Relaxed point defects in ZrSi (Cmcm)

Each is one defect in a periodic cell, named by the atoms that it adds and removes. Nearby atoms may have rearranged, and its site needn't be the most stable one. Unless it was free, the lattice is the bulk crystal's, which may come from another functional.

Cr in place of one Zr atom (CrSi24Zr23, net moment 3 μB), relaxed in r2SCAN:
48
Lattice="0 -9.9453 0 5.6521 4.9726 -7.5214 5.6521 -4.9726 7.5214" pbc="T T T"
Cr 5.652 -3.588 -6.581
Si 5.652 -0.838 -6.581
Zr 5.652 -6.414 -4.7
Si 3.814 -4.181 -4.731
Si 7.49 -4.181 -4.731
Zr 3.767 -1.448 -4.701
Zr 7.537 -1.448 -4.701
Si 5.652 0.763 -4.711
Si 3.765 -5.734 -2.829
Si 7.539 -5.734 -2.829
Zr 5.652 -3.527 -2.821
Si 5.652 -0.779 -2.821
Zr 3.768 1.443 -2.819
Zr 7.536 1.443 -2.819
Si 1.838 -9.153 -0.91
Si 5.652 -9.169 -0.942
Si 9.466 -9.153 -0.91
Zr 1.885 -6.421 -0.94
Zr 5.652 -6.412 -0.946
Zr 9.42 -6.421 -0.94
Si 3.764 -4.199 -0.938
Si 7.54 -4.199 -0.938
Zr 3.76 -1.437 -0.93
Zr 7.544 -1.437 -0.93
Zr 3.776 -8.496 0.94
Zr 7.529 -8.496 0.94
Si 3.767 -5.752 0.94
Si 7.537 -5.752 0.94
Zr 1.877 -3.533 0.94
Zr 5.652 -3.525 0.94
Zr 9.427 -3.533 0.94
Si 1.868 -0.774 0.94
Si 5.652 -0.767 0.94
Si 9.436 -0.774 0.94
Zr 3.76 -11.382 2.81
Zr 7.544 -11.382 2.81
Si 5.652 -9.169 2.822
Zr 5.652 -6.412 2.827
Si 3.764 -4.199 2.819
Si 7.54 -4.199 2.819
Si 5.652 -10.724 4.701
Zr 3.768 -8.503 4.7
Zr 7.536 -8.503 4.7
Si 3.765 -5.734 4.709
Si 7.539 -5.734 4.709
Zr 5.652 -3.527 4.701
Si 5.652 -9.182 6.591
Zr 5.652 -6.414 6.58

Cr in place of one Si atom (CrSi23Zr24, net moment 3.2 μB), relaxed in r2SCAN:
48
Lattice="0 -9.9453 0 5.6521 4.9726 -7.5214 5.6521 -4.9726 7.5214" pbc="T T T"
Zr 5.652 -3.55 -6.581
Cr 5.652 -0.791 -6.581
Zr 5.652 -6.408 -4.699
Si 3.766 -4.203 -4.699
Si 7.538 -4.203 -4.699
Zr 3.753 -1.444 -4.67
Zr 7.552 -1.444 -4.67
Si 5.652 0.756 -4.715
Si 3.772 -5.75 -2.826
Si 7.532 -5.75 -2.826
Zr 5.652 -3.527 -2.818
Si 5.652 -0.771 -2.811
Zr 3.769 1.448 -2.82
Zr 7.535 1.448 -2.82
Zr 1.9 -6.416 -0.971
Zr 9.405 -6.416 -0.971
Si 1.886 -9.176 -0.942
Si 5.652 -9.17 -0.938
Si 9.418 -9.176 -0.942
Zr 5.652 -6.407 -0.93
Si 3.767 -4.199 -0.943
Si 7.537 -4.199 -0.943
Zr 3.771 -1.443 -0.933
Zr 7.533 -1.443 -0.933
Zr 3.771 -8.507 0.94
Zr 7.534 -8.507 0.94
Si 3.741 -5.744 0.94
Si 7.563 -5.744 0.94
Zr 1.891 -3.505 0.94
Zr 5.652 -3.532 0.94
Zr 9.413 -3.505 0.94
Si 1.885 -0.774 0.94
Si 5.652 -0.778 0.94
Si 9.42 -0.774 0.94
Zr 3.771 -11.389 2.814
Zr 7.533 -11.389 2.814
Si 5.652 -9.17 2.818
Zr 5.652 -6.407 2.811
Si 3.767 -4.199 2.823
Si 7.537 -4.199 2.823
Si 5.652 -10.716 4.692
Zr 3.769 -8.497 4.701
Zr 7.535 -8.497 4.701
Si 3.772 -5.75 4.706
Si 7.532 -5.75 4.706
Zr 5.652 -3.527 4.698
Si 5.652 -9.189 6.595
Zr 5.652 -6.408 6.579
